Relaxed surfaces of La8Ni4Br7 (C2/m)

Miller indices refer to the conventional cell with roughly a = 29.7 Å, b = 4.0 Å, c = 8.8 Å, beta = 94.2°. A slab's termination, or an adsorbate's site, needn't be the most stable one. Unless it was free, the lattice is the bulk crystal's, which may come from another functional.

A (001) slab with H added as an adsorbate (Br28HLa32Ni16, net moment 3.2 μB), relaxed in RPBE with the first 62 atoms held:
77
Lattice="8.2366 0 0 -2.0591 15.306 0 0 0 33.388" pbc="T T F"
Br 2.059 9.768 6.461
Br 6.177 9.768 6.461
Br 2.059 3.326 7.387
Br 6.177 3.326 7.387
La 2.059 12.703 7.597
La 6.177 12.703 7.597
La 2.059 0.644 8.844
La 6.177 0.644 8.844
La 0 9.401 8.798
La 4.118 9.401 8.798
Br 2.059 6.864 9.135
Br 6.177 6.864 9.135
Ni 0 12.573 9.385
Ni 4.118 12.573 9.385
La 0 3.874 9.883
La 4.118 3.874 9.883
Ni 2.059 14.336 10.023
Ni 6.177 14.336 10.023
Ni 0 1.388 11.031
Ni 4.118 1.388 11.031
La 2.059 11.85 11.171
La 6.177 11.85 11.171
Ni 2.059 3.17 11.708
Ni 6.177 3.17 11.708
Br 0 8.893 11.877
Br 4.118 8.893 11.877
La 2.059 6.332 12.21
La 6.177 6.332 12.21
La 0 15.154 12.252
La 4.118 15.154 12.252
La 0 3.055 13.622
La 4.118 3.055 13.622
Br 0 12.329 13.788
Br 4.118 12.329 13.788
Br 0 6.072 14.484
Br 4.118 6.072 14.484
Br 0 0.139 15.124
Br 4.118 0.139 15.124
Br 2.059 9.512 15.764
Br 6.177 9.512 15.764
Br 2.059 3.256 16.461
Br 6.177 3.256 16.461
La 2.059 12.529 16.626
La 6.177 12.529 16.626
La 2.059 0.43 17.996
La 6.177 0.43 17.996
La 0 9.252 18.039
La 4.118 9.252 18.039
Br 2.059 6.691 18.371
Br 6.177 6.691 18.371
Ni 0 12.414 18.541
Ni 4.118 12.414 18.541
La 0 3.735 19.077
La 4.118 3.735 19.077
Ni 2.059 14.196 19.217
Ni 6.177 14.196 19.217
Ni 0 1.249 20.225
Ni 4.118 1.249 20.225
La 2.059 11.71 20.365
La 6.177 11.71 20.365
Ni 2.059 3.031 20.902
Ni 6.177 3.031 20.902
H 0 5.411 20.761
Br -0.001 8.725 21.093
Br 4.117 8.688 21.097
La 2.043 6.219 21.442
La 6.194 6.219 21.442
La 0 15.017 21.552
La 4.118 15.017 21.553
La 0.001 2.956 22.74
Br -0.002 12.159 22.749
Br 4.12 12.151 22.746
La 4.119 2.953 22.762
Br 0 5.906 23.811
Br 4.118 5.905 23.765
Br -0.01 0.295 24.066
Br 4.11 0.269 24.059

A (001) slab with H added as an adsorbate (Br28HLa32Ni16, net moment 2.3 μB), relaxed in RPBE with the first 62 atoms held:
77
Lattice="8.2366 0 0 -2.0591 15.306 0 0 0 33.388" pbc="T T F"
Br 2.059 9.768 6.461
Br 6.177 9.768 6.461
Br 2.059 3.326 7.387
Br 6.177 3.326 7.387
La 2.059 12.703 7.597
La 6.177 12.703 7.597
La 2.059 0.644 8.844
La 6.177 0.644 8.844
La 0 9.401 8.798
La 4.118 9.401 8.798
Br 2.059 6.864 9.135
Br 6.177 6.864 9.135
Ni 0 12.573 9.385
Ni 4.118 12.573 9.385
La 0 3.874 9.883
La 4.118 3.874 9.883
Ni 2.059 14.336 10.023
Ni 6.177 14.336 10.023
Ni 0 1.388 11.031
Ni 4.118 1.388 11.031
La 2.059 11.85 11.171
La 6.177 11.85 11.171
Ni 2.059 3.17 11.708
Ni 6.177 3.17 11.708
Br 0 8.893 11.877
Br 4.118 8.893 11.877
La 2.059 6.332 12.21
La 6.177 6.332 12.21
La 0 15.154 12.252
La 4.118 15.154 12.252
La 0 3.055 13.622
La 4.118 3.055 13.622
Br 0 12.329 13.788
Br 4.118 12.329 13.788
Br 0 6.072 14.484
Br 4.118 6.072 14.484
Br 0 0.139 15.124
Br 4.118 0.139 15.124
Br 2.059 9.512 15.764
Br 6.177 9.512 15.764
Br 2.059 3.256 16.461
Br 6.177 3.256 16.461
La 2.059 12.529 16.626
La 6.177 12.529 16.626
La 2.059 0.43 17.996
La 6.177 0.43 17.996
La 0 9.252 18.039
La 4.118 9.252 18.039
Br 2.059 6.691 18.371
Br 6.177 6.691 18.371
Ni 0 12.414 18.541
Ni 4.118 12.414 18.541
La 0 3.735 19.077
La 4.118 3.735 19.077
Ni 2.059 14.196 19.217
Ni 6.177 14.196 19.217
Ni 0 1.249 20.225
Ni 4.118 1.249 20.225
La 2.059 11.71 20.365
La 6.177 11.71 20.365
Ni 2.059 3.031 20.902
Ni 6.177 3.031 20.902
H 2.059 9.925 18.799
Br -0.024 8.698 21.1
Br 4.143 8.697 21.1
La 2.06 6.216 21.438
La 6.178 6.208 21.448
La -0.006 15.023 21.554
La 4.124 15.023 21.554
Br 0.007 12.163 22.749
Br 4.112 12.163 22.748
La 0.001 2.945 22.762
La 4.118 2.941 22.758
Br 0.005 5.895 23.777
Br 4.115 5.891 23.776
Br 0 0.267 24.07
Br 4.118 0.265 24.066

A (001) slab with H added as an adsorbate (Br28HLa32Ni16, net moment 2.1 μB), relaxed in RPBE with the first 60 atoms held:
77
Lattice="8.2366 0 0 -2.0591 15.306 0 0 0 33.388" pbc="T T F"
Br 0 0.271 6.831
Br 4.118 0.271 6.831
Br 0 5.917 7.13
Br 4.118 5.917 7.13
La 0 2.952 8.13
La 4.118 2.952 8.13
Br 0 12.16 8.137
Br 4.118 12.16 8.137
La 0 15.013 9.34
La 4.118 15.013 9.34
La 2.059 6.227 9.46
La 6.177 6.227 9.46
Br 0 8.754 9.817
Br 4.118 8.754 9.817
Ni 2.059 3.031 9.986
Ni 6.177 3.031 9.986
La 2.059 11.71 10.523
La 6.177 11.71 10.523
Ni 0 1.249 10.663
Ni 4.118 1.249 10.663
Ni 2.059 14.196 11.671
Ni 6.177 14.196 11.671
La 0 3.735 11.811
La 4.118 3.735 11.811
Ni 0 12.414 12.347
Ni 4.118 12.414 12.347
Br 2.059 6.691 12.517
Br 6.177 6.691 12.517
La 0 9.252 12.849
La 4.118 9.252 12.849
La 2.059 0.43 12.892
La 6.177 0.43 12.892
La 2.059 12.529 14.262
La 6.177 12.529 14.262
Br 2.059 3.256 14.427
Br 6.177 3.256 14.427
Br 2.059 9.512 15.124
Br 6.177 9.512 15.124
Br 0 0.139 15.764
Br 4.118 0.139 15.764
Br 0 6.072 16.404
Br 4.118 6.072 16.404
Br 0 12.329 17.1
Br 4.118 12.329 17.1
La 0 3.055 17.266
La 4.118 3.055 17.266
La 0 15.154 18.636
La 4.118 15.154 18.636
La 2.059 6.332 18.678
La 6.177 6.332 18.678
Br 0 8.893 19.011
Br 4.118 8.893 19.011
Ni 2.059 3.17 19.18
Ni 6.177 3.17 19.18
La 2.059 11.85 19.717
La 6.177 11.85 19.717
Ni 0 1.388 19.857
Ni 4.118 1.388 19.857
Ni 2.059 14.336 20.865
Ni 6.177 14.336 20.865
La 0.003 3.925 21.034
La 4.113 3.912 21.037
H 2.054 10.125 21.35
Ni 0.008 12.616 21.493
Ni 4.111 12.615 21.493
Br 2.047 6.818 21.759
Br 6.168 6.89 21.762
La 2.05 0.666 22.027
La 6.186 0.668 22.027
La 0.009 9.407 22.088
La 4.096 9.405 22.089
La 6.179 12.67 23.271
La 2.061 12.761 23.283
Br 2.053 3.327 23.523
Br 6.18 3.346 23.51
Br 6.17 9.745 24.428
Br 2.05 9.834 24.45

A (001) slab with OH added as an adsorbate (Br28HLa32Ni16O, net moment 0.4 μB), relaxed in RPBE with the first 60 atoms held:
78
Lattice="8.2366 0 0 -2.0591 15.306 0 0 0 33.388" pbc="T T F"
Br 0 0.271 6.831
Br 4.118 0.271 6.831
Br 0 5.917 7.13
Br 4.118 5.917 7.13
La 0 2.952 8.13
La 4.118 2.952 8.13
Br 0 12.16 8.137
Br 4.118 12.16 8.137
La 0 15.013 9.34
La 4.118 15.013 9.34
La 2.059 6.227 9.46
La 6.177 6.227 9.46
Br 0 8.754 9.817
Br 4.118 8.754 9.817
Ni 2.059 3.031 9.986
Ni 6.177 3.031 9.986
La 2.059 11.71 10.523
La 6.177 11.71 10.523
Ni 0 1.249 10.663
Ni 4.118 1.249 10.663
Ni 2.059 14.196 11.671
Ni 6.177 14.196 11.671
La 0 3.735 11.811
La 4.118 3.735 11.811
Ni 0 12.414 12.347
Ni 4.118 12.414 12.347
Br 2.059 6.691 12.517
Br 6.177 6.691 12.517
La 0 9.252 12.849
La 4.118 9.252 12.849
La 2.059 0.43 12.892
La 6.177 0.43 12.892
La 2.059 12.529 14.262
La 6.177 12.529 14.262
Br 2.059 3.256 14.427
Br 6.177 3.256 14.427
Br 2.059 9.512 15.124
Br 6.177 9.512 15.124
Br 0 0.139 15.764
Br 4.118 0.139 15.764
Br 0 6.072 16.404
Br 4.118 6.072 16.404
Br 0 12.329 17.1
Br 4.118 12.329 17.1
La 0 3.055 17.266
La 4.118 3.055 17.266
La 0 15.154 18.636
La 4.118 15.154 18.636
La 2.059 6.332 18.678
La 6.177 6.332 18.678
Br 0 8.893 19.011
Br 4.118 8.893 19.011
Ni 2.059 3.17 19.18
Ni 6.177 3.17 19.18
La 2.059 11.85 19.717
La 6.177 11.85 19.717
Ni 0 1.388 19.857
Ni 4.118 1.388 19.857
Ni 2.059 14.336 20.865
Ni 6.177 14.336 20.865
La 0 3.834 21.048
La 4.119 3.916 21.043
Ni 0.03 12.574 21.514
Ni 4.088 12.575 21.514
Br 2.065 6.887 21.758
Br 6.178 6.888 21.753
La 2.181 0.595 22.136
La 6.056 0.595 22.136
La 0.006 9.418 22.096
La 4.114 9.418 22.096
La 6.177 12.702 23.228
Br 2.065 3.357 23.513
Br 6.171 3.357 23.513
La 2.059 12.801 23.452
O 2.058 15.222 23.884
Br 2.06 9.815 24.433
Br 6.179 9.766 24.431
H 4.117 0.387 24.735

A (001) slab with OH added as an adsorbate (Br28HLa32Ni16O, net moment 0.3 μB), relaxed in RPBE with the first 60 atoms held:
78
Lattice="8.2366 0 0 -2.0591 15.306 0 0 0 33.388" pbc="T T F"
Br 0 0.271 6.831
Br 4.118 0.271 6.831
Br 0 5.917 7.13
Br 4.118 5.917 7.13
La 0 2.952 8.13
La 4.118 2.952 8.13
Br 0 12.16 8.137
Br 4.118 12.16 8.137
La 0 15.013 9.34
La 4.118 15.013 9.34
La 2.059 6.227 9.46
La 6.177 6.227 9.46
Br 0 8.754 9.817
Br 4.118 8.754 9.817
Ni 2.059 3.031 9.986
Ni 6.177 3.031 9.986
La 2.059 11.71 10.523
La 6.177 11.71 10.523
Ni 0 1.249 10.663
Ni 4.118 1.249 10.663
Ni 2.059 14.196 11.671
Ni 6.177 14.196 11.671
La 0 3.735 11.811
La 4.118 3.735 11.811
Ni 0 12.414 12.347
Ni 4.118 12.414 12.347
Br 2.059 6.691 12.517
Br 6.177 6.691 12.517
La 0 9.252 12.849
La 4.118 9.252 12.849
La 2.059 0.43 12.892
La 6.177 0.43 12.892
La 2.059 12.529 14.262
La 6.177 12.529 14.262
Br 2.059 3.256 14.427
Br 6.177 3.256 14.427
Br 2.059 9.512 15.124
Br 6.177 9.512 15.124
Br 0 0.139 15.764
Br 4.118 0.139 15.764
Br 0 6.072 16.404
Br 4.118 6.072 16.404
Br 0 12.329 17.1
Br 4.118 12.329 17.1
La 0 3.055 17.266
La 4.118 3.055 17.266
La 0 15.154 18.636
La 4.118 15.154 18.636
La 2.059 6.332 18.678
La 6.177 6.332 18.678
Br 0 8.893 19.011
Br 4.118 8.893 19.011
Ni 2.059 3.17 19.18
Ni 6.177 3.17 19.18
La 2.059 11.85 19.717
La 6.177 11.85 19.717
Ni 0 1.388 19.857
Ni 4.118 1.388 19.857
Ni 2.059 14.336 20.865
Ni 6.177 14.336 20.865
La 0.006 3.886 21.04
La 4.112 3.888 21.041
Ni -0.001 12.463 21.445
Ni 4.113 12.596 21.494
Br 2.069 6.868 21.761
Br 6.17 6.868 21.761
La 6.175 0.625 22.026
La 2.06 0.558 22.118
La 0.001 9.399 22.084
La 4.116 9.442 22.103
La 1.944 12.765 23.358
La 6.287 12.771 23.356
Br 2.06 3.307 23.514
Br 6.179 3.302 23.522
O -0.005 14.262 24.226
Br 2.055 9.8 24.432
Br 6.18 9.808 24.429
H -0.011 14.721 25.085

A (001) slab with CH3 added as an adsorbate (Br28CH3La32Ni16, net moment 0.2 μB), relaxed in RPBE with the first 38 atoms held:
80
Lattice="8.2366 0 0 -2.0591 15.306 0 0 0 33.388" pbc="T T F"
Br 0 0.257 6.835
Br 4.118 0.257 6.835
Br 0 5.887 7.123
Br 4.118 5.887 7.123
La 0 2.934 8.141
La 4.118 2.934 8.141
Br 0 12.145 8.139
Br 4.118 12.145 8.139
La 0 15.003 9.345
La 4.118 15.003 9.345
La 2.059 6.212 9.454
La 6.177 6.212 9.454
Br 0 8.703 9.797
Br 4.118 8.703 9.797
Ni 2.059 3.026 10.012
Ni 6.177 3.026 10.012
La 2.059 11.71 10.523
La 6.177 11.71 10.523
Ni 0 1.249 10.663
Ni 4.118 1.249 10.663
Ni 2.059 14.196 11.671
Ni 6.177 14.196 11.671
La 0 3.735 11.811
La 4.118 3.735 11.811
Ni 0 12.414 12.347
Ni 4.118 12.414 12.347
Br 2.059 6.691 12.517
Br 6.177 6.691 12.517
La 0 9.252 12.849
La 4.118 9.252 12.849
La 2.059 0.43 12.892
La 6.177 0.43 12.892
La 2.059 12.529 14.262
La 6.177 12.529 14.262
Br 2.059 3.256 14.427
Br 6.177 3.256 14.427
Br 2.059 9.512 15.124
Br 6.177 9.512 15.124
Br -0.002 0.146 15.783
Br 4.114 0.148 15.785
Br 0.029 6.091 16.519
Br 4.154 6.105 16.526
Br 4.12 12.291 17.023
Br 0.002 12.292 17.065
La -0.068 3.073 17.322
La 4.048 3.077 17.319
La 0.025 15.11 18.599
La 4.138 15.112 18.572
La 2.11 6.344 18.805
La 6.232 6.341 18.811
Br 0.058 8.878 19.108
Br 4.176 8.922 19.145
Ni 2.127 3.189 19.218
Ni 6.245 3.186 19.22
La 2.086 11.748 19.638
La 6.129 11.755 19.642
Ni 0.01 1.39 19.848
Ni 4.119 1.391 19.847
Ni -1.891 14.297 20.762
Ni 2.174 14.302 20.76
La 4.317 3.845 21.094
La 0.21 3.852 21.096
Ni 0.097 12.445 21.357
Ni 4.212 12.565 21.424
La 6.318 0.593 21.942
Br 2.142 6.897 21.876
Br 6.242 6.882 21.883
La 2.198 0.541 22.068
La 0.093 9.408 22.156
La 4.207 9.456 22.207
La 6.502 12.773 23.247
La 2.133 12.799 23.259
Br 6.382 3.211 23.548
Br 2.26 3.28 23.527
Br 2.148 9.888 24.497
Br 6.295 9.875 24.494
C 0.191 14.443 24.669
H 1.06 15.089 24.922
H -0.676 15.064 24.985
H 0.227 13.637 25.437
